Relaxed structures: Cmc21 Bi2GeO5(100) on Pm-3m SrMnO3(100)

1 cell of Bi2GeO5(100) on 1 of SrMnO3(100), with [010] along [011]; the film is strained by +0.0% and −2.3% in the plane and +1.3% along its normal. The learned potential PET-MAD placed the film on the substrate, for up to three pairs of terminations. DFT then relaxed up to 6 Å on each side of the interface, with the rest of the substrate held and the rest of the film rigid, and the same atoms of each slab alone.

The interface (12 Bi, 6 Ge, 12 Mn, 66 O and 12 Sr atoms), relaxed in r2SCAN+rVV10:
108
Lattice="5.358 0 0 0 5.358 0 0 0 60.48" pbc="T T F"
O 2.679 2.677 7.795
O 0.002 5.356 7.795
Sr 2.681 0.001 7.93
Sr 0.004 2.681 7.929
O 1.341 1.337 9.704
O 4.02 1.339 9.703
Mn 2.68 2.678 9.667
O 1.339 4.015 9.704
O 4.018 4.019 9.703
Mn 0.001 5.357 9.667
Sr 2.678 0.001 11.614
O 5.357 0 11.595
O 2.679 2.679 11.595
Sr 5.357 2.68 11.613
Mn 0 0 13.498
O 1.339 1.339 13.498
O 4.019 1.339 13.498
Mn 2.679 2.679 13.498
O 1.339 4.019 13.498
O 4.019 4.019 13.498
O 0 0 15.392
Sr 2.679 0 15.392
Sr 0 2.679 15.392
O 2.679 2.679 15.392
Mn 0 0 17.287
O 1.339 1.339 17.287
O 4.019 1.339 17.287
Mn 2.679 2.679 17.287
O 1.339 4.019 17.287
O 4.019 4.019 17.287
O 0 0 19.181
Sr 2.679 0 19.181
Sr 0 2.679 19.181
O 2.679 2.679 19.181
Mn 0 0 21.075
O 1.339 1.339 21.075
O 4.019 1.339 21.075
Mn 2.679 2.679 21.075
O 1.339 4.019 21.075
O 4.019 4.019 21.075
O 0 0 22.97
Sr 2.679 0 22.97
Sr 0 2.679 22.97
O 2.679 2.679 22.97
Mn 0 0 24.867
O 3.995 1.315 24.871
O 1.314 1.366 24.863
Mn 2.679 2.679 24.867
O 1.365 4.045 24.863
O 4.043 3.994 24.871
Sr 2.674 0.006 26.741
Sr 0.005 2.685 26.741
O 2.671 2.676 26.76
O 0.008 5.355 26.76
O 1.528 1.163 28.737
O 4.245 1.593 28.706
Mn 2.649 2.661 28.668
O 1.152 3.842 28.736
O 3.794 4.272 28.706
Mn 0.031 5.34 28.667
O 5.181 0.058 30.514
O 2.858 2.736 30.514
Bi 5.078 2.26 30.858
Bi 2.962 4.939 30.858
O 3.752 1.339 32.492
O 4.287 4.02 32.494
O 1.048 1.001 32.863
O 1.634 3.679 32.864
Ge 2.422 2.125 33.304
Ge 0.261 4.805 33.303
O 2.739 2.129 35.013
O 5.3 4.804 35.012
Bi 5.255 2.372 35.956
Bi 2.825 5.043 35.951
O 4.081 0.925 37.221
O 3.985 3.604 37.224
O 1.403 0.926 37.293
O 1.305 3.604 37.291
Bi 2.576 2.368 38.559
Bi 0.146 5.045 38.563
O 0.419 1.949 39.683
O 2.274 4.602 39.691
O 3.517 1.267 41.228
Ge 5.041 2.227 41.225
O 4.539 3.948 41.227
Ge 3.02 4.906 41.225
O 0.425 1.943 42.763
O 2.273 4.601 42.759
Bi 2.576 2.372 43.891
Bi 0.146 5.043 43.886
O 1.402 0.925 45.156
O 4.082 0.926 45.228
O 1.306 3.604 45.16
O 3.984 3.604 45.226
Bi 5.255 2.368 46.494
Bi 2.825 5.045 46.498
O 2.901 2.051 47.501
O 5.158 4.734 47.5
Ge 2.389 2.182 49.158
Ge 0.309 4.862 49.159
O 0.954 1.137 49.454
O 1.745 3.816 49.452
O 3.588 1.652 50.283
O 4.466 4.329 50.28
Bi 5.051 2.427 51.781
Bi 3.008 5.107 51.784
O 4.675 0.574 52.657
O 3.385 3.252 52.656

The strained slab of Cmc21 Bi2GeO5(100) alone (12 Bi, 6 Ge and 30 O atoms), relaxed in r2SCAN+rVV10:
48
Lattice="5.358 0 0 0 5.358 0 0 0 36" pbc="T T F"
O 4.695 0.598 6.603
O 3.372 3.277 6.601
Bi 5.062 2.474 7.442
Bi 3.004 5.152 7.441
O 3.613 1.685 8.967
O 4.45 4.364 8.97
O 0.973 1.173 9.769
O 1.732 3.852 9.767
Ge 2.402 2.23 10.073
Ge 0.305 4.909 10.073
O 2.891 2.117 11.737
O 5.175 4.793 11.739
Bi 5.26 2.412 12.731
Bi 2.83 5.083 12.726
O 4.086 0.965 13.996
O 3.989 3.644 14
O 1.408 0.966 14.068
O 1.31 3.644 14.066
Bi 2.581 2.407 15.335
Bi 0.151 5.085 15.339
O 0.424 1.988 16.459
O 2.279 4.642 16.467
O 3.522 1.307 18.004
Ge 5.046 2.267 18.001
O 4.544 3.988 18.003
Ge 3.025 4.946 18.001
O 0.43 1.983 19.539
O 2.278 4.641 19.535
Bi 2.581 2.412 20.667
Bi 0.151 5.083 20.662
O 1.407 0.965 21.932
O 1.31 3.644 21.936
O 4.087 0.966 22.004
O 3.989 3.644 22.002
Bi 5.26 2.407 23.27
Bi 2.83 5.085 23.274
O 2.906 2.091 24.277
O 5.163 4.774 24.276
Ge 2.394 2.222 25.934
Ge 0.314 4.902 25.935
O 0.959 1.177 26.229
O 1.75 3.856 26.227
O 3.593 1.692 27.059
O 4.471 4.369 27.056
Bi 5.056 2.467 28.556
Bi 3.013 5.146 28.56
O 4.68 0.614 29.432
O 3.39 3.292 29.432

The interface (12 Bi, 6 Ge, 12 Mn, 66 O and 12 Sr atoms), relaxed in r2SCAN+rVV10:
108
Lattice="5.358 0 0 0 5.358 0 0 0 60.48" pbc="T T F"
O 1.342 1.335 7.406
O 4.02 1.34 7.407
O 1.341 4.014 7.406
O 4.022 4.018 7.405
Mn 2.681 2.678 7.474
Mn 0.002 5.356 7.474
Sr 2.68 0.001 9.25
Sr 0.002 2.678 9.25
O 2.679 2.678 9.324
O 0.001 5.356 9.324
O 1.342 1.337 11.219
O 4.02 1.339 11.219
Mn 2.679 2.678 11.224
O 1.337 4.015 11.219
O 4.017 4.02 11.22
Mn 0.001 5.356 11.224
O 0 0 13.121
Sr 2.679 0 13.121
Sr 0 2.679 13.121
O 2.679 2.679 13.121
Mn 0 0 15.015
O 1.339 1.339 15.015
O 4.019 1.339 15.015
Mn 2.679 2.679 15.015
O 1.339 4.019 15.015
O 4.019 4.019 15.015
O 0 0 16.909
Sr 2.679 0 16.909
Sr 0 2.679 16.909
O 2.679 2.679 16.909
Mn 0 0 18.804
O 1.339 1.339 18.804
O 4.019 1.339 18.804
Mn 2.679 2.679 18.804
O 1.339 4.019 18.804
O 4.019 4.019 18.804
O 0 0 20.698
Sr 2.679 0 20.698
Sr 0 2.679 20.698
O 2.679 2.679 20.698
Mn 0 0 22.593
O 1.339 1.339 22.593
O 4.019 1.339 22.593
Mn 2.679 2.679 22.593
O 1.339 4.019 22.593
O 4.019 4.019 22.593
Sr 0.002 2.679 24.455
O 2.664 2.679 24.497
O 0.014 5.357 24.465
Sr 2.677 5.357 24.453
Mn 5.35 0.002 26.424
O 1.345 1.344 26.407
O 4.009 1.335 26.357
Mn 2.686 2.676 26.401
O 1.346 4.011 26.409
O 4.023 4.004 26.362
Sr 0.002 2.681 28.122
Sr 2.679 5.346 28.106
O 5.308 0.015 28.268
O 2.745 2.685 28.398
O 2.158 0.484 30.409
O 0.581 3.182 30.425
Bi 2.492 2.515 30.863
Bi 0.35 5.181 31.248
O 1.036 1.602 32.645
O 1.812 4.271 32.623
O 3.733 1.146 33.301
O 4.465 3.839 33.309
Ge 5.145 2.219 33.665
Ge 3.04 4.908 33.663
O 2.591 4.817 35.339
O 0.206 2.158 35.352
Bi 2.628 2.416 36.315
Bi 0.199 5.087 36.31
O 1.455 0.969 37.58
O 1.358 3.648 37.584
O 4.135 0.97 37.652
O 4.037 3.648 37.65
Bi 5.307 2.411 38.919
Bi 2.878 5.089 38.923
O 3.151 1.992 40.043
O 5.005 4.646 40.051
O 0.891 1.31 41.588
Ge 2.414 2.271 41.585
O 1.913 3.992 41.587
Ge 0.393 4.95 41.585
O 3.156 1.987 43.123
O 5.005 4.644 43.119
Bi 2.877 5.087 44.246
Bi 5.307 2.416 44.251
O 4.134 0.969 45.516
O 4.037 3.648 45.52
O 1.456 0.97 45.588
O 1.358 3.648 45.586
Bi 2.628 2.411 46.854
Bi 0.199 5.089 46.858
O 0.274 2.095 47.861
O 2.531 4.777 47.86
Ge 5.12 2.226 49.518
Ge 3.041 4.906 49.519
O 3.685 1.181 49.813
O 4.476 3.859 49.811
O 0.962 1.696 50.643
O 1.839 4.373 50.64
Bi 2.424 2.471 52.14
Bi 0.381 5.15 52.144
O 2.048 0.618 53.016
O 0.759 3.295 53.016
